Relaxed structures: P63/mmc Ti(10-10) on I4/m Hf5Te4(110)

4 cells of Ti(10-10) on 2 of Hf5Te4(110), with [2-423] along [001]; the film is strained by +4.0% and +0.6% in the plane and −2.0% along its normal. The learned potential PET-MAD placed the film on the substrate, for up to three pairs of terminations. DFT then relaxed up to 6 Å on each side of the interface, with the rest of the substrate held and the rest of the film rigid, and the same atoms of each slab alone.

The interface (Hf20Te16Ti40), relaxed in r2SCAN+rVV10:
76
Lattice="-7.5469 0 0 1.8867 -7.5406 0 0 0 38.4" pbc="T T F"
Te -3.775 -1.701 6.756
Te -0.001 -1.701 6.756
Hf -3.777 -7.111 7.174
Hf -0.004 -7.111 7.174
Te -5.661 -4.979 7.474
Te -1.887 -4.979 7.474
Hf -5.66 -2.447 8.858
Hf -1.887 -2.447 8.858
Hf -3.777 -0.007 9.367
Hf -0.004 -0.007 9.367
Hf -3.773 -5.115 9.726
Hf 0 -5.115 9.726
Te -3.773 -2.537 11.078
Te 0 -2.537 11.078
Hf -5.66 -0.436 11.745
Hf -1.887 -0.436 11.745
Te -5.66 -5.779 11.853
Te -1.887 -5.779 11.853
Te -5.66 -1.761 14.321
Te -1.887 -1.761 14.321
Hf -5.66 -7.104 14.43
Hf -1.887 -7.104 14.43
Te -3.795 -4.984 15.035
Te 0.016 -4.994 15.052
Hf -3.796 -2.419 16.466
Hf -0.004 -2.443 16.467
Hf -3.833 -7.526 16.844
Hf 0.059 -7.526 16.844
Hf -1.897 -5.035 17.175
Hf -5.64 -5.049 17.255
Te -5.687 -2.537 18.727
Te -1.917 -2.5 18.688
Hf -3.817 -0.403 19.132
Te -3.692 -5.673 19.317
Te -0.041 -5.737 19.299
Hf 0.003 -0.424 19.494
Ti -0.385 -3.361 21.128
Ti -5.552 -5.253 21.276
Ti -2.58 -1.661 21.348
Ti -3.223 -7.176 21.6
Ti -5.387 -2.361 21.681
Ti -0.482 -6.469 21.956
Ti -3.004 -4.345 22.051
Ti -0.096 -0.686 22.206
Ti 0.797 -4.266 23.599
Ti -3.804 -0.75 23.725
Ti -4.421 -6.164 23.767
Ti -1.48 -2.529 23.787
Ti -1.76 -5.391 24.356
Ti -4.124 -3.442 24.431
Ti 0.572 -7.143 24.487
Ti -6.44 -1.507 24.485
Ti -3.17 -7.216 26.174
Ti -5.529 -5.331 26.174
Ti -0.34 -3.446 26.174
Ti -2.699 -1.561 26.174
Ti -0.578 -6.27 26.938
Ti -2.936 -4.385 26.938
Ti -5.295 -2.5 26.938
Ti -0.106 -0.615 26.938
Ti -4.347 -6.275 28.673
Ti 0.841 -4.39 28.673
Ti -1.517 -2.505 28.673
Ti -3.876 -0.619 28.673
Ti 0.602 -7.217 29.402
Ti -1.756 -5.332 29.402
Ti -4.114 -3.447 29.402
Ti -6.473 -1.562 29.402
Ti -3.172 -7.22 31.014
Ti -5.53 -5.335 31.014
Ti -0.342 -3.45 31.014
Ti -2.7 -1.565 31.014
Ti -0.583 -6.281 31.735
Ti -2.942 -4.396 31.735
Ti -5.3 -2.511 31.735
Ti -0.112 -0.625 31.735

The strained slab of P63/mmc Ti(10-10) alone (Ti40), relaxed in r2SCAN+rVV10:
40
Lattice="-7.5469 0 0 1.8867 -7.5406 0 0 0 24" pbc="T T F"
Ti -3.211 -7.219 6.741
Ti -5.569 -5.334 6.741
Ti -0.381 -3.449 6.741
Ti -2.739 -1.564 6.741
Ti -0.611 -6.267 7.483
Ti -2.97 -4.382 7.483
Ti -5.328 -2.497 7.483
Ti -0.14 -0.612 7.483
Ti -4.385 -6.27 9.114
Ti 0.804 -4.385 9.114
Ti -1.555 -2.5 9.114
Ti -3.913 -0.615 9.114
Ti 0.568 -7.209 9.886
Ti -1.79 -5.324 9.886
Ti -4.148 -3.439 9.886
Ti -6.507 -1.553 9.886
Ti -3.204 -7.214 11.614
Ti -5.563 -5.329 11.614
Ti -0.374 -3.444 11.614
Ti -2.733 -1.559 11.614
Ti -0.612 -6.268 12.378
Ti -2.971 -4.383 12.378
Ti -5.329 -2.498 12.378
Ti -0.141 -0.613 12.378
Ti -4.382 -6.273 14.113
Ti 0.807 -4.388 14.113
Ti -1.551 -2.503 14.113
Ti -3.91 -0.617 14.113
Ti 0.568 -7.215 14.842
Ti -1.79 -5.33 14.842
Ti -4.149 -3.445 14.842
Ti -6.507 -1.56 14.842
Ti -3.206 -7.218 16.454
Ti -5.564 -5.333 16.454
Ti -0.376 -3.448 16.454
Ti -2.734 -1.563 16.454
Ti -0.617 -6.279 17.175
Ti -2.976 -4.394 17.175
Ti -5.334 -2.509 17.175
Ti -0.146 -0.624 17.175
